Relaxed surfaces of Sb (R-3m)

Miller indices refer to the conventional cell with roughly a = 4.3 Å, c = 11.3 Å. A slab's termination, or an adsorbate's site, needn't be the most stable one. Unless it was free, the lattice is the bulk crystal's, which may come from another functional.

A (0001) slab (Sb8), relaxed in r2SCAN+rVV10:
8
Lattice="4.3275 0 0 -2.1637 3.7477 0 0 0 27.1337" pbc="T T F"
Sb 0 0 7.09
Sb 2.164 1.249 8.599
Sb 0 2.498 10.915
Sb 0 0 12.417
Sb 2.164 1.249 14.717
Sb 0 2.498 16.218
Sb 0 0 18.534
Sb 2.164 1.249 20.044

A (01-15) slab (Sb16), relaxed in r2SCAN+rVV10:
16
Lattice="4.3275 0 0 2.1637 7.3014 0 0 0 28.5105" pbc="T T F"
Sb 4.33 4.409 7.29
Sb 2.166 6.185 7.921
Sb 2.166 1.329 9.12
Sb 4.331 3.084 9.885
Sb 2.163 5.467 10.859
Sb 4.329 7.25 11.66
Sb 4.326 2.266 12.952
Sb 2.163 4.049 13.605
Sb 4.328 6.272 14.906
Sb 4.329 0.753 15.558
Sb 2.162 3.071 16.85
Sb 4.328 4.854 17.652
Sb 2.16 7.237 18.625
Sb 2.162 1.69 19.39
Sb 4.325 4.136 20.59
Sb 2.162 5.911 21.221

A (01-12) slab (Sb10), relaxed in r2SCAN+rVV10:
10
Lattice="4.3275 0 0 0 4.532 0 0 0 26.9965" pbc="T T F"
Sb 2.164 0.689 7.424
Sb 0 2.567 7.422
Sb 2.164 0.337 10.347
Sb 0 2.924 10.344
Sb 2.164 0.692 13.501
Sb 0 2.573 13.496
Sb 0 2.929 16.65
Sb 2.164 0.342 16.653
Sb 2.164 0.699 19.575
Sb 0 2.577 19.573

A (02-21) slab (Sb16), relaxed in r2SCAN+rVV10:
16
Lattice="4.3275 0 0 -2.1637 7.6646 0 0 0 28.2079" pbc="T T F"
Sb 0 3.325 7.229
Sb 2.164 1.562 7.897
Sb 2.164 6.532 8.997
Sb 0 4.774 9.786
Sb 2.164 2.208 10.801
Sb 0 0.373 11.519
Sb 0 5.595 12.84
Sb 2.164 3.825 13.534
Sb 0 1.396 14.674
Sb 0 7.291 15.368
Sb 2.164 4.849 16.689
Sb 0 3.013 17.407
Sb 2.164 0.447 18.421
Sb 2.164 6.354 19.211
Sb 0 3.66 20.311
Sb 2.164 1.897 20.979
